Relaxed structures from a DFT study of gaseous Mo(OMe)4; name: tetramethoxomolybdenum

They can include metastable forms and fragments. An ion may have rearranged or come apart. Learned potentials proposed many of the starting structures.

The neutral form of Mo(OMe)4 (4 C, 12 H, 1 Mo and 4 O atoms, singlet), relaxed in ωB97X-D3(BJ):
21
pbc="F F F"
Mo -0.001 0.004 0.001
C -1.727 1.274 2.078
O -0.59 1.252 1.248
H -2.649 1.234 1.471
H -1.723 0.416 2.773
H -1.729 2.205 2.668
C 2.903 0.17 -0.655
O 1.823 0.275 0.243
H 2.954 -0.848 -1.081
H 2.798 0.895 -1.481
H 3.843 0.38 -0.119
C -1.698 1.433 -1.995
O -1.387 0.313 -1.199
H -2.626 1.234 -2.556
H -1.847 2.327 -1.364
H -0.888 1.639 -2.716
C 0.523 -2.878 0.572
O 0.15 -1.827 -0.288
H 0.508 -3.828 0.013
H 1.541 -2.712 0.966
H -0.177 -2.958 1.422

The cation of Mo(OMe)4 (4 C, 12 H, 1 Mo and 4 O atoms, charge +1, doublet), relaxed in ωB97X-D3(BJ):
21
pbc="F F F"
Mo 0.087 0.525 -0.195
C -1.209 2.11 1.965
O -0.204 1.886 0.955
H -1.429 1.173 2.5
H -2.116 2.499 1.481
H -0.806 2.855 2.664
C 1.339 -1.331 1.706
O 0.302 -1.023 0.752
H 1.955 -2.143 1.295
H 0.857 -1.664 2.636
H 1.968 -0.448 1.907
C 2.1 -0.043 -2.314
O 1.521 0.761 -1.266
H 2.005 -1.114 -2.075
H 1.587 0.187 -3.258
H 3.161 0.231 -2.386
C -2.265 -0.957 -1.274
O -1.402 0.194 -1.182
H -2.257 -1.304 -2.316
H -3.28 -0.642 -0.996
H -1.912 -1.753 -0.601

The anion of Mo(OMe)4 (4 C, 12 H, 1 Mo and 4 O atoms, charge -1, quartet), relaxed in ωB97X-D3(BJ):
21
pbc="F F F"
Mo 0 0 -0.001
C -2.872 0.549 0.725
O -1.658 -0.009 1.105
H -2.741 1.57 0.31
H -3.394 -0.057 -0.051
H -3.564 0.62 1.592
C 2.873 -0.548 -0.723
O 1.659 0.009 -1.105
H 3.394 0.057 0.053
H 2.742 -1.57 -0.31
H 3.566 -0.619 -1.59
C -0.194 2.415 -1.786
O -0.334 1.899 -0.503
H -1.046 2.144 -2.449
H -0.15 3.526 -1.762
H 0.733 2.05 -2.276
C 0.193 -2.416 1.785
O 0.335 -1.899 0.502
H 0.151 -3.527 1.761
H 1.044 -2.143 2.45
H -0.736 -2.052 2.273
